Relaxed structures from a DFT study of these cases:
- Ti on Ga's site with added H near the interface of amorphous Al2O3 on amorphous InGaZnO4
- Ti on Ga's site near the interface of amorphous Al2O3 on amorphous InGaZnO4

They can include metastable forms and reference structures, such as a clean host or a free molecule. Learned potentials proposed many of the starting structures, and made any amorphous part.

A periodic cell (Al52Ga19HIn20O158TiZn20, charge +2), relaxed in r2SCAN:
271
Lattice="11 0 0 0 11 0 0 0 25.6374" pbc="T T T"
O 7.571 9.493 0.231
O 0.269 9.927 0.25
Ga 8.293 3.76 0.313
In 2.576 3.958 0.504
Zn 6.946 0.266 0.681
Zn 3.544 0.544 0.675
O 5.694 7.199 0.651
Ga 5.694 5.316 1.069
O 8.973 5.332 1.097
In 3.572 7.521 1.085
O 1.387 7.729 1.144
In 9.406 9.094 1.053
O 5.856 3.243 1.177
In 10.948 6.151 1.162
O 3.841 5.391 1.343
O 9.08 2.663 1.607
Zn 10.982 2.905 1.636
O 3.334 9.838 1.624
O 3.096 2.204 1.653
O 0.419 0.983 1.751
Zn 1.458 9.651 1.841
O 0.929 4.478 2.187
O 5.83 0.294 2.368
O 9.636 7.552 2.544
O 8.789 10.614 2.465
Ga 5.78 2.128 2.567
O 6.4 5.575 2.862
Zn 8.453 5.819 2.946
Ga 10.362 0.319 3.079
O 4.299 7.717 3.092
Ga 2.84 2.024 3.442
Zn 8.84 2.89 3.495
O 0.389 9.742 3.5
In 4.269 9.896 3.508
O 1.042 6.727 3.727
O 7.141 2.121 3.833
O 4.589 2.704 3.897
Zn 4.975 4.714 3.937
Ga 1.326 4.887 3.971
Ga 10.727 7.995 3.975
In 7.37 10.928 4.113
O 2.926 0.391 4.242
O 9.38 4.551 4.253
Zn 2.868 7.132 4.254
In 6.045 7.338 4.268
O 1.651 3.023 4.383
O 10.102 1.48 4.489
O 6.021 9.399 4.489
O 3.204 5.205 4.574
O 7.934 6.895 5.003
Zn 1.582 10.186 5.023
O 2.938 8.835 5.135
Ga 5.756 2.445 5.465
O 6.176 4.264 5.521
O 8.751 10.064 5.476
Zn 0.111 2.961 5.639
O 10.666 8.15 5.787
O 6.61 0.915 5.942
O 0.844 4.909 5.911
In 8.315 4.992 5.954
O 5.066 6.845 6.107
In 2.784 4.029 6.339
In 9.765 0.549 6.463
O 4.174 2.365 6.598
In 8.664 8.236 6.569
Zn 0.296 6.545 6.726
O 0.831 10.762 6.733
In 3.861 8.278 6.923
Zn 2.747 0.917 7.01
O 9.738 2.634 7.038
O 1.518 2.519 7.169
Zn 5.712 5.392 7.255
O 4.165 10.385 7.281
O 9.412 6.309 7.388
O 1.741 7.678 7.633
In 6.374 10.803 7.632
O 7.442 4.422 7.784
O 7.051 8.806 7.798
Ga 0.812 9.294 7.872
O 4.007 4.536 8.035
O 8.442 0.414 8.131
In 8.085 2.547 8.511
Ga 4.415 2.629 8.525
O 10.131 9.066 8.641
O 6.083 1.835 8.655
In 0.236 3.048 8.758
Zn 8.555 5.508 9.009
O 3.314 1.135 9.085
O 4.16 8.307 9.059
O 5.894 6.114 9.214
Ga 3.874 10.221 9.165
O 1.952 9.765 9.355
O 10.927 1.158 9.591
Zn 2.228 7.667 9.622
In 6.297 8.125 9.622
O 9.441 3.811 9.654
Ga 4.421 5.221 9.807
O 5.678 10.341 9.82
O 1.687 3.916 9.981
In 9.362 10.91 9.965
Zn 1.634 0.536 10.079
Ga 10.008 7.918 10.134
O 8.343 7.071 10.206
O 4.495 3.418 10.321
O 0.511 6.939 10.412
Zn 6.125 1.203 10.547
O 8.061 1.482 10.582
O 3.236 6.346 10.731
Ga 2.872 2.998 11.164
O 9.775 9.377 11.312
In 1.106 5.269 11.575
O 2.174 1.393 11.69
In 9.189 2.821 11.704
O 3.38 9.199 11.905
Zn 7.76 6.311 11.972
Ti 4.247 7.348 12.011
O 5.875 8.441 11.987
O 5.701 5.978 12.067
O 5.191 1.167 12.208
O 10.962 3.615 12.276
O 8.16 4.519 12.404
Zn 5.027 10.271 12.373
O 2.801 4.246 12.489
H 5.661 5.096 12.501
O 10.09 1.065 12.792
Ga 0.908 1.337 13.02
Ga 9.802 9 13.12
O 8.337 7.778 13.229
Ga 2.188 9.259 13.293
O 0.57 8.296 13.399
O 3.478 7.121 13.517
Ga 5.906 2.022 13.635
O 0.516 5.636 13.606
O 7.738 2.201 13.794
O 5.767 3.864 13.816
Ga 6.708 8.414 13.799
O 1.523 10.842 13.941
Zn 3.875 4.367 13.981
Al 0.047 4.007 14.07
Al 7.753 4.053 14.052
O 6.256 10.174 14.057
O 1.04 2.565 14.331
Al 0.616 6.997 14.636
O 9.504 9.943 14.638
In 9.289 1.071 14.802
O 9.434 3.791 14.85
O 7.453 5.575 15.009
O 3.078 9.177 14.986
O 5.728 7.602 15.238
O 5.304 1.459 15.342
Al 3.659 7.498 15.384
O 4.113 5.7 15.494
O 10.204 7.248 15.626
O 1.968 6.781 15.69
Al 1.998 10.449 15.682
Al 6.179 10.934 15.656
O 3.122 3.453 15.751
Al 5.839 5.718 15.841
Al 8.637 6.492 16.043
Al 1.375 2.517 16.086
O 0.683 4.286 16.078
Al 9.84 8.986 16.127
O 7.812 0.316 16.223
Al 2.394 5.087 16.172
O 2.297 1.04 16.298
O 8.174 8.247 16.34
Al 4.618 2.742 16.43
O 0.504 9.668 16.358
O 10.551 1.884 16.455
Al 9.802 3.569 16.682
O 5.794 4.072 16.702
O 5.513 9.754 16.775
Al 6.517 8.233 16.943
O 8.088 2.794 17.25
O 8.915 5.141 17.179
O 3.928 7.688 17.306
O 6.641 6.394 17.368
Al 7.287 4.307 17.627
O 2.743 10.165 17.623
Al 7.889 1.141 17.789
O 4.297 1.968 17.946
O 2.506 5.231 17.91
Al 4.205 9.326 17.878
O 1.548 2.609 18.045
Al 0.995 9.592 18.073
Al 2.637 1.074 18.154
Al 2.739 6.896 18.397
O 10.316 3.516 18.503
O 10.169 9.103 18.497
O 6.468 0.53 18.645
O 1.371 7.964 18.575
O 9.332 0.804 18.743
Al 10.886 1.794 18.653
Al 1.135 4.313 18.69
O 6.734 8.511 18.712
O 0.898 0.22 18.809
O 0.099 5.758 18.878
Al 9.444 5.058 19.229
Al 7.194 6.793 19.155
O 7.467 4.745 19.329
O 8.932 6.85 19.325
Al 10.686 7.445 19.275
Al 5.119 1.517 19.493
O 4.545 9.348 19.646
Al 9.471 10.292 19.648
Al 6.376 9.97 19.815
O 3.344 0.879 19.879
O 3.459 6.749 19.991
O 0.456 1.925 20.435
O 1.86 4.257 20.375
O 5.946 6.391 20.353
O 5.994 2.807 20.46
O 7.993 10.183 20.515
Al 0.979 0.206 20.715
Al 6.149 4.627 20.804
Al 4.849 7.764 20.781
O 2.063 9.766 20.842
O 5.567 0.356 20.89
O 9.771 4.721 20.949
O 0.108 7.485 20.999
Al 3.755 10.469 20.97
Al 2.944 5.478 21.099
O 10.454 10.363 21.064
Al 1.284 2.999 21.501
O 6.208 8.786 21.46
O 4.377 4.572 21.646
Al 6.604 1.666 21.833
Al 0.054 5.795 21.829
Al 1.659 8.188 21.784
O 3.613 8.283 22.022
O 1.821 6.3 22.183
Al 7.593 9.627 22.15
O 8.269 2.352 22.258
O 7.189 4.866 22.306
Al 8.874 4.207 22.403
O 0.994 0.49 22.523
O 2.687 2.466 22.51
O 0.423 3.984 22.65
O 3.864 10.95 22.77
Al 4.141 3.373 22.93
Al 10.605 10.255 22.868
O 6.987 0.113 23.016
O 9.066 9.091 22.993
O 5.608 2.401 23.136
O 9.78 5.951 23.098
Al 2.461 0.864 23.315
O 0.768 8.879 23.28
O 5.024 6.461 23.581
Al 4.143 7.931 23.649
Al 6.577 5.777 23.709
Al 9.276 7.475 23.771
Al 5.348 10.85 23.754
Al 8.708 1.735 23.88
O 10.003 0.543 24.189
O 9.312 3.554 24.218
O 7.576 7.183 24.198
Al 0.098 3.948 24.347
O 5.359 9.143 24.258
O 4.06 3.49 24.697
O 2.827 8.066 24.781
O 2.139 0.536 24.972
Al 5.714 2.658 25.028
Al 1.042 8.411 25.018
O 6.69 4.624 25.097
O 5.197 0.825 25.246
O 7.502 1.964 25.186
O 1.001 5.162 25.223
O 10.268 7.675 25.235
Al 6.556 8.239 25.207
O 0.589 2.588 25.354
Al 0.438 0.756 25.51

A periodic cell (Al52Ga19HIn20O158TiZn20, charge +2), relaxed in r2SCAN:
271
Lattice="11 0 0 0 11 0 0 0 25.6374" pbc="T T T"
O 7.578 9.494 0.229
O 0.289 9.935 0.246
Ga 8.312 3.761 0.302
In 2.59 3.958 0.491
Zn 6.965 0.269 0.694
Zn 3.565 0.547 0.678
O 5.716 7.198 0.668
In 9.419 9.112 1.038
Ga 5.706 5.31 1.064
O 8.986 5.33 1.103
In 3.589 7.522 1.081
O 1.405 7.736 1.144
O 5.861 3.243 1.174
In 10.957 6.161 1.153
O 3.853 5.389 1.341
O 9.091 2.665 1.603
Zn 10.991 2.916 1.627
O 3.34 9.849 1.634
O 3.112 2.209 1.656
O 0.428 0.995 1.752
Zn 1.464 9.659 1.843
O 0.933 4.489 2.179
O 5.827 0.308 2.376
O 8.779 10.643 2.445
O 9.63 7.57 2.528
Ga 5.765 2.142 2.572
O 6.398 5.569 2.865
Zn 8.451 5.843 2.939
Ga 10.35 0.343 3.07
O 4.283 7.725 3.095
Ga 2.827 2.03 3.439
Zn 8.818 2.913 3.477
O 0.376 9.761 3.489
In 4.253 9.906 3.523
O 1.024 6.74 3.717
O 7.127 2.145 3.841
O 4.574 2.721 3.905
Zn 4.96 4.726 3.924
Ga 1.319 4.903 3.957
Ga 10.715 8.014 3.959
In 7.345 10.947 4.098
Zn 2.846 7.148 4.248
O 2.913 0.405 4.258
O 9.373 4.555 4.264
In 6.021 7.344 4.263
O 1.642 3.04 4.376
O 10.092 1.507 4.487
O 6.01 9.406 4.489
O 3.192 5.223 4.564
O 7.92 6.912 4.966
Zn 1.557 10.195 5.022
O 2.911 8.841 5.141
O 8.742 10.098 5.443
Ga 5.726 2.463 5.479
O 6.152 4.285 5.54
Zn 0.067 3.004 5.603
O 10.645 8.17 5.767
O 6.557 0.918 5.932
O 0.824 4.926 5.902
In 8.277 5.02 5.939
O 5.048 6.859 6.113
In 2.767 4.033 6.31
In 9.739 0.577 6.449
In 8.63 8.275 6.528
O 4.153 2.382 6.611
Zn 0.257 6.561 6.707
O 0.796 10.778 6.724
In 3.827 8.279 6.936
Zn 2.739 0.918 6.987
O 1.502 2.522 7.133
O 9.714 2.667 7.06
Zn 5.669 5.396 7.268
O 4.107 10.384 7.278
O 9.361 6.358 7.354
O 1.69 7.685 7.649
In 6.317 10.832 7.631
O 7.441 4.435 7.794
O 7.032 8.836 7.779
Ga 0.779 9.316 7.868
O 3.943 4.551 8.034
O 8.39 0.477 8.098
In 8.071 2.603 8.546
Ga 4.341 2.655 8.562
O 10.053 9.125 8.566
O 6.04 1.935 8.684
In 0.222 3.029 8.691
Zn 8.507 5.577 8.971
O 3.264 1.133 9.064
O 4.138 8.326 9.067
O 5.849 6.113 9.207
Ga 3.825 10.219 9.178
O 1.885 9.753 9.376
O 10.923 1.165 9.562
Zn 2.113 7.619 9.636
In 6.268 8.152 9.605
O 9.601 4.046 9.704
O 5.659 10.399 9.742
Ga 4.346 5.27 9.794
In 9.345 10.933 9.889
O 1.508 4.012 10.047
Ga 9.834 7.984 10.045
Zn 1.629 0.548 10.11
O 8.215 7.089 10.196
O 0.275 6.919 10.29
O 4.313 3.48 10.358
Zn 6.077 1.221 10.524
O 8.053 1.541 10.51
O 3.192 6.402 10.694
Ga 2.683 3.162 11.22
In 0.07 5.088 11.204
O 9.688 9.406 11.249
O 2.14 1.481 11.687
O 3.383 9.332 11.842
In 9.058 2.58 11.95
Ti 4.243 7.425 11.91
O 5.887 8.552 11.915
Zn 7.536 6.257 11.974
O 5.529 6.09 12.141
O 5.259 1.202 12.224
O 10.871 3.401 12.335
O 8.281 4.551 12.405
Zn 5.006 10.323 12.408
O 2.926 4.23 12.717
O 10.117 0.868 12.824
Ga 0.927 1.231 13.044
H 2.167 4.802 12.954
Ga 9.798 8.967 13.046
O 8.315 7.756 13.157
O 0.571 8.245 13.296
Ga 2.252 9.166 13.293
Zn 4.556 4.947 13.437
O 0.582 5.504 13.391
O 3.413 7.279 13.446
Ga 5.973 1.985 13.685
Ga 6.705 8.429 13.741
O 7.849 2.131 13.751
O 5.975 3.792 13.933
O 1.548 10.751 13.942
Al 0.079 3.942 14.12
Al 7.798 4.082 14.06
O 6.271 10.188 14.064
O 1.047 2.479 14.329
Al 0.661 6.879 14.452
O 9.515 9.854 14.602
In 9.357 0.962 14.863
O 9.442 3.799 14.862
O 7.484 5.589 15.023
O 3.127 9.174 15.018
O 5.793 7.622 15.229
O 4.199 5.688 15.339
Al 3.687 7.483 15.336
O 5.361 1.445 15.374
O 2.002 6.7 15.537
O 10.256 7.146 15.471
Al 2.014 10.398 15.693
Al 6.199 10.908 15.681
O 3.121 3.393 15.828
Al 5.879 5.728 15.88
O 0.707 4.271 15.968
Al 8.712 6.436 16.017
Al 9.922 8.873 16.02
Al 1.46 2.507 16.076
Al 2.49 5.034 16.06
O 7.843 0.271 16.237
O 2.291 0.984 16.309
Al 4.636 2.752 16.427
O 8.295 8.175 16.393
O 0.514 9.611 16.373
O 10.565 1.861 16.452
Al 9.805 3.532 16.685
O 5.796 4.093 16.756
O 5.558 9.718 16.796
Al 6.614 8.23 16.947
O 8.097 2.768 17.243
O 8.938 5.116 17.189
O 3.927 7.641 17.261
O 6.655 6.405 17.396
Al 7.308 4.282 17.649
O 2.761 10.123 17.641
Al 7.919 1.115 17.799
O 2.511 5.222 17.822
O 4.325 1.93 17.936
Al 4.223 9.272 17.859
O 1.564 2.59 18.037
Al 2.662 1.043 18.148
Al 1.007 9.562 18.102
Al 2.758 6.858 18.37
O 10.343 3.499 18.488
O 1.401 7.925 18.571
O 10.233 9.083 18.599
O 6.499 0.514 18.652
Al 10.921 1.779 18.657
Al 1.183 4.301 18.666
O 6.806 8.514 18.722
O 0.927 0.207 18.815
O 9.363 0.792 18.753
O 0.138 5.733 18.9
Al 9.481 5.034 19.24
Al 7.236 6.789 19.163
O 7.5 4.718 19.345
O 8.97 6.817 19.347
Al 10.719 7.426 19.302
Al 5.137 1.498 19.486
O 4.578 9.316 19.632
Al 9.498 10.287 19.677
Al 6.407 9.96 19.814
O 3.362 0.86 19.881
O 3.498 6.718 19.96
O 0.486 1.919 20.439
O 1.917 4.238 20.35
O 5.983 6.382 20.355
O 6.009 2.79 20.461
O 8.014 10.194 20.536
Al 1.008 0.199 20.723
Al 6.177 4.614 20.799
Al 4.878 7.75 20.765
O 2.084 9.747 20.845
O 5.583 0.337 20.89
O 9.804 4.692 20.962
O 0.13 7.466 21.026
Al 3.78 10.448 20.964
Al 2.981 5.468 21.086
O 10.475 10.379 21.092
Al 1.329 2.995 21.489
O 6.234 8.772 21.464
O 4.413 4.571 21.649
Al 6.619 1.649 21.829
Al 0.087 5.775 21.84
Al 1.683 8.174 21.788
O 3.641 8.259 22.011
O 1.861 6.284 22.174
Al 7.614 9.618 22.159
O 8.283 2.34 22.256
O 7.21 4.856 22.309
Al 8.886 4.186 22.4
O 1.028 0.482 22.534
O 2.726 2.454 22.5
O 0.484 3.985 22.648
O 3.888 10.929 22.772
Al 4.17 3.368 22.926
Al 10.633 10.254 22.88
O 7.008 0.106 23.025
O 9.088 9.085 23.003
O 5.631 2.39 23.138
O 9.813 5.935 23.112
Al 2.496 0.858 23.315
O 0.794 8.872 23.284
O 5.046 6.451 23.608
Al 4.165 7.921 23.643
Al 6.601 5.77 23.709
Al 9.302 7.465 23.768
Al 5.37 10.838 23.759
Al 8.72 1.722 23.877
O 10.025 0.544 24.195
O 9.336 3.543 24.209
O 7.601 7.174 24.201
Al 0.12 3.955 24.336
O 5.379 9.131 24.259
O 4.081 3.485 24.693
O 2.85 8.065 24.78
O 2.164 0.546 24.976
Al 5.732 2.649 25.026
Al 1.065 8.412 25.02
O 6.714 4.62 25.099
O 7.52 1.964 25.188
O 1.017 5.17 25.219
O 10.288 7.679 25.236
Al 6.574 8.228 25.207
O 5.217 0.817 25.251
O 0.614 2.599 25.353
Al 0.461 0.765 25.506

A periodic cell (Al52Ga19HIn20O158TiZn20, charge +2), relaxed in r2SCAN:
271
Lattice="11 0 0 0 11 0 0 0 25.6374" pbc="T T T"
O 7.565 9.483 0.228
O 0.266 9.913 0.238
Ga 8.301 3.737 0.3
In 2.577 3.941 0.509
Zn 6.931 0.249 0.682
Zn 3.539 0.538 0.675
O 5.7 7.193 0.662
In 9.402 9.087 1.037
Ga 5.695 5.305 1.06
O 8.982 5.307 1.087
In 10.951 6.136 1.139
In 3.58 7.516 1.083
O 1.392 7.719 1.135
O 5.839 3.228 1.173
O 3.842 5.383 1.342
O 9.078 2.645 1.609
Zn 10.98 2.889 1.625
O 0.41 0.966 1.744
O 3.083 2.18 1.679
O 3.318 9.862 1.675
Zn 1.445 9.642 1.829
O 0.93 4.464 2.173
O 5.824 0.281 2.385
O 9.623 7.535 2.517
O 8.783 10.594 2.473
Ga 5.776 2.116 2.562
O 6.407 5.565 2.854
Zn 8.456 5.795 2.93
Ga 10.353 0.313 3.077
O 4.312 7.722 3.089
Ga 2.841 2.008 3.47
Zn 8.845 2.884 3.495
O 0.378 9.729 3.487
In 4.249 9.903 3.553
O 1.04 6.718 3.694
O 7.142 2.121 3.824
O 4.593 2.7 3.896
Zn 4.984 4.709 3.929
Ga 10.712 7.972 3.941
Ga 1.323 4.885 3.953
In 7.369 10.922 4.118
Zn 2.866 7.12 4.213
O 9.393 4.545 4.253
In 6.058 7.333 4.258
O 2.912 0.417 4.389
O 1.646 3.032 4.381
O 10.108 1.469 4.494
O 6.013 9.397 4.516
O 3.211 5.205 4.556
O 7.944 6.893 4.999
Zn 1.52 10.115 5.043
O 2.922 8.814 5.114
Ga 5.785 2.459 5.45
O 6.203 4.272 5.512
O 8.745 10.085 5.508
Zn 0.104 2.976 5.628
O 10.66 8.147 5.745
O 6.626 0.929 5.939
O 0.851 4.937 5.905
In 8.337 4.992 5.962
O 5.088 6.834 6.111
In 2.781 4.045 6.322
In 9.778 0.567 6.491
O 4.193 2.397 6.569
In 8.673 8.237 6.555
Zn 0.299 6.576 6.715
Zn 2.798 0.927 6.807
O 0.837 10.753 6.758
In 3.882 8.283 6.888
O 9.716 2.678 7.016
O 1.521 2.531 7.148
O 4.199 10.386 7.197
Zn 5.732 5.394 7.264
O 9.424 6.324 7.398
O 1.733 7.731 7.631
In 6.427 10.81 7.622
O 7.439 4.459 7.799
O 7.064 8.799 7.792
O 4.014 4.55 8.013
Ga 0.83 9.35 7.968
O 8.459 0.43 8.154
Ga 4.407 2.628 8.498
In 8.091 2.57 8.527
O 6.088 1.868 8.644
In 0.225 3.102 8.729
O 10.143 9.082 8.682
O 3.325 1.133 8.989
Zn 8.562 5.527 9.032
O 4.158 8.335 9.022
Ga 3.906 10.265 9.061
O 5.884 6.109 9.318
O 1.996 9.808 9.449
O 10.915 1.163 9.464
Zn 2.227 7.57 9.554
In 6.292 8.142 9.609
O 9.444 3.829 9.661
Ga 4.383 5.191 9.781
O 5.683 10.374 9.773
Zn 1.652 0.702 9.953
O 1.666 3.941 9.992
In 9.382 10.934 10.016
O 8.314 7.072 10.243
Ga 9.984 7.916 10.163
O 4.449 3.401 10.311
O 0.498 6.934 10.407
Zn 6.117 1.244 10.536
O 8.057 1.497 10.577
O 3.241 6.349 10.69
H 2.656 9.686 11.113
Ga 2.839 3.044 11.217
O 9.768 9.37 11.335
In 1.039 5.267 11.607
O 2.177 1.399 11.654
In 9.173 2.79 11.76
O 3.226 9.384 11.849
Zn 7.687 6.272 12.026
Ti 4.342 7.246 11.986
O 5.792 8.53 11.965
O 5.198 1.207 12.207
O 10.964 3.571 12.29
O 8.143 4.506 12.41
O 5.53 6.009 12.35
Zn 5.065 10.329 12.367
O 2.783 4.298 12.535
O 10.117 0.979 12.733
Ga 0.931 1.247 13.01
Ga 9.784 8.993 13.145
O 8.28 7.793 13.202
O 0.52 8.241 13.443
Ga 2.196 9.093 13.419
Zn 4.319 4.734 13.513
O 3.358 7.388 13.456
O 0.409 5.611 13.611
Ga 5.95 1.966 13.681
O 7.799 2.133 13.71
Ga 6.68 8.422 13.822
O 1.547 10.76 13.928
O 5.882 3.768 14.014
Al 0.051 3.954 14.104
Al 7.747 4.03 14.066
O 6.237 10.183 14.069
O 0.99 2.465 14.335
Al 0.561 6.936 14.681
O 9.506 9.925 14.667
In 9.326 1.053 14.798
O 9.413 3.718 14.857
O 7.474 5.577 15.018
O 3.12 9.202 15.083
O 5.717 7.606 15.243
O 4.142 5.691 15.335
O 5.314 1.426 15.368
Al 3.672 7.494 15.373
O 1.987 6.748 15.641
O 10.189 7.228 15.707
Al 1.989 10.447 15.687
Al 6.182 10.916 15.69
O 3.093 3.404 15.798
Al 5.845 5.685 15.828
O 0.676 4.264 16.01
Al 1.421 2.512 16.078
Al 2.453 5.04 16.073
Al 8.602 6.491 16.106
O 7.822 0.302 16.223
Al 9.837 8.98 16.18
O 2.296 1.014 16.313
O 8.157 8.264 16.344
Al 4.605 2.748 16.408
O 0.512 9.657 16.364
O 10.551 1.856 16.486
Al 9.789 3.534 16.684
O 5.756 4.095 16.762
O 5.514 9.736 16.8
Al 6.511 8.223 16.957
O 8.911 5.107 17.195
O 8.067 2.775 17.256
O 3.937 7.652 17.298
O 6.673 6.392 17.353
Al 7.274 4.284 17.645
O 2.745 10.157 17.67
Al 7.891 1.121 17.79
O 2.502 5.216 17.837
O 4.311 1.947 17.934
Al 4.195 9.297 17.879
O 1.549 2.59 18.048
Al 1.008 9.583 18.076
Al 2.652 1.066 18.152
Al 2.728 6.863 18.367
O 10.321 3.501 18.494
O 10.159 9.088 18.469
Al 10.889 1.776 18.633
O 1.37 7.946 18.56
O 6.474 0.508 18.65
Al 1.157 4.297 18.659
O 6.731 8.488 18.728
O 0.884 0.201 18.818
O 9.327 0.791 18.751
O 0.116 5.739 18.875
Al 9.457 5.037 19.21
Al 7.2 6.772 19.161
O 7.46 4.74 19.34
O 8.942 6.832 19.302
Al 10.692 7.426 19.256
Al 5.122 1.508 19.481
O 4.545 9.333 19.65
Al 9.473 10.276 19.641
Al 6.377 9.957 19.814
O 3.345 0.882 19.884
O 3.455 6.728 19.965
O 0.451 1.91 20.434
O 1.879 4.239 20.351
O 5.943 6.381 20.359
O 5.99 2.798 20.459
O 7.996 10.158 20.514
Al 0.974 0.193 20.711
Al 6.146 4.617 20.804
Al 4.843 7.755 20.766
O 2.07 9.755 20.843
O 5.569 0.347 20.89
O 9.766 4.712 20.938
O 0.104 7.476 20.985
Al 3.757 10.47 20.96
Al 2.946 5.467 21.085
O 10.455 10.337 21.059
Al 1.291 2.99 21.48
O 6.199 8.775 21.471
O 4.376 4.567 21.654
Al 6.599 1.657 21.826
Al 0.049 5.784 21.812
Al 1.66 8.171 21.77
O 3.607 8.241 22.018
Al 7.591 9.613 22.148
O 1.814 6.281 22.166
O 8.264 2.339 22.251
O 7.188 4.851 22.308
Al 8.874 4.19 22.392
O 0.99 0.467 22.526
O 2.683 2.45 22.506
O 0.424 3.97 22.633
O 3.863 10.931 22.767
Al 4.134 3.359 22.929
Al 10.605 10.234 22.861
O 6.993 0.104 23.018
O 9.064 9.075 22.994
O 5.602 2.386 23.137
O 9.783 5.936 23.091
Al 2.459 0.846 23.308
O 0.768 8.855 23.272
O 5.026 6.446 23.616
Al 4.146 7.917 23.645
Al 6.58 5.761 23.71
Al 5.349 10.837 23.748
Al 9.279 7.458 23.763
Al 8.698 1.712 23.87
O 9.998 0.527 24.186
O 9.315 3.534 24.21
O 7.582 7.166 24.2
Al 0.103 3.931 24.33
O 5.361 9.131 24.255
O 4.054 3.469 24.699
O 2.837 8.073 24.786
O 2.14 0.522 24.97
Al 5.711 2.643 25.024
Al 1.046 8.399 25.008
O 6.693 4.608 25.1
O 5.196 0.807 25.249
O 7.499 1.952 25.185
O 1.008 5.144 25.209
O 10.272 7.66 25.228
Al 6.555 8.223 25.201
O 0.591 2.575 25.348
Al 0.434 0.743 25.497
